Relaxed crystal structures

CaCO3 (P-1), relaxed in HSE06:
{"group": "P-1", "cell": {"a": 3.86, "b": 5.04, "c": 6.634, "alpha": 93.95, "beta": 107.44, "gamma": 90.71}, "sites": [["Ca", "2i", 0.0886, 0.3177, 0.2584], ["C", "2i", 0.4996, 0.1972, 0.7513], ["O", "2i", 0.2041, 0.7259, 0.108], ["O", "2i", 0.3133, 0.374, 0.6381], ["O", "2i", 0.4015, 0.9521, 0.718]]}

Ca3TeO6 (P21/c), relaxed in HSE06:
{"group": "P2_1/c", "cell": {"a": 5.569, "b": 5.804, "c": 9.757, "beta": 124.57}, "sites": [["Ca", "2a", 0, 0, 0], ["Ca", "4e", 0.2284, 0.0534, 0.7445], ["Te", "2d", 0.5, 0, 0.5], ["O", "4e", 0.1711, 0.1785, 0.4508], ["O", "4e", 0.2594, 0.7276, 0.4293], ["O", "4e", 0.3896, 0.055, 0.2767]]}

Ca3TeO6 (P21/c), relaxed in HSEsol:
{"group": "P2_1/c", "cell": {"a": 5.522, "b": 5.755, "c": 9.669, "beta": 124.63}, "sites": [["Ca", "2a", 0, 0, 0], ["Ca", "4e", 0.2288, 0.0549, 0.7455], ["Te", "2d", 0.5, 0, 0.5], ["O", "4e", 0.1694, 0.1792, 0.4496], ["O", "4e", 0.2592, 0.7264, 0.4297], ["O", "4e", 0.3894, 0.0541, 0.2758]]}

CaSiO3 (P-1), relaxed in HSE06:
{"group": "P-1", "cell": {"a": 7.092, "b": 7.329, "c": 7.952, "alpha": 103.43, "beta": 95.52, "gamma": 90.08}, "sites": [["Ca", "2i", 0.0295, 0.2505, 0.0043], ["Ca", "2i", 0.2597, 0.9238, 0.6978], ["Ca", "2i", 0.2633, 0.4298, 0.7048], ["Si", "2i", 0.23, 0.5459, 0.3155], ["Si", "2i", 0.23, 0.1127, 0.3151], ["Si", "2i", 0.4421, 0.7771, 0.1053], ["O", "2i", 0.0347, 0.5633, 0.199], ["O", "2i", 0.0352, 0.0367, 0.1967], ["O", "2i", 0.2334, 0.1281, 0.5176], ["O", "2i", 0.2367, 0.6316, 0.5195], ["O", "2i", 0.2712, 0.3206, 0.279], ["O", "2i", 0.299, 0.7318, 0.9315], ["O", "2i", 0.3319, 0.2255, 0.8994], ["O", "2i", 0.4054, 0.6298, 0.231], ["O", "2i", 0.4062, 0.9879, 0.2295]]}

Sr2CaTeO6 (P21/c), relaxed in HSE06:
{"group": "P2_1/c", "cell": {"a": 5.783, "b": 5.864, "c": 10.026, "beta": 125.01}, "sites": [["Sr", "4e", 0.2584, 0.038, 0.7496], ["Ca", "2a", 0, 0, 0], ["Te", "2d", 0.5, 0, 0.5], ["O", "4e", 0.1951, 0.0252, 0.2735], ["O", "4e", 0.2732, 0.6905, 0.0383], ["O", "4e", 0.3593, 0.2347, 0.0452]]}

CaZn(CO3)2 (R-3), relaxed in HSE06:
{"group": "R-3", "cell": {"a": 4.819, "c": 16.158}, "sites": [["Ca", "3a", 0, 0, 0], ["Zn", "3b", 0, 0, 0.5], ["C", "6c", 0, 0, 0.2425], ["O", "18f", 0.027, 0.278, 0.2439]]}

Ca3WO6 (P21/c), relaxed in HSE06:
{"group": "P2_1/c", "cell": {"a": 5.532, "b": 5.807, "c": 9.714, "beta": 124.5}, "sites": [["Ca", "2a", 0, 0, 0], ["Ca", "4e", 0.2264, 0.0565, 0.7426], ["W", "2d", 0.5, 0, 0.5], ["O", "4e", 0.1685, 0.1758, 0.4505], ["O", "4e", 0.2603, 0.727, 0.4277], ["O", "4e", 0.3913, 0.055, 0.2766]]}

Sr2CaMoO6 (P21/c), relaxed in HSE06:
{"group": "P2_1/c", "cell": {"a": 5.736, "b": 5.867, "c": 9.996, "beta": 125.23}, "sites": [["Sr", "4e", 0.2384, 0.0442, 0.7484], ["Ca", "2a", 0, 0, 0], ["Mo", "2d", 0.5, 0, 0.5], ["O", "4e", 0.1932, 0.186, 0.4602], ["O", "4e", 0.2697, 0.7341, 0.4517], ["O", "4e", 0.3576, 0.028, 0.2748]]}
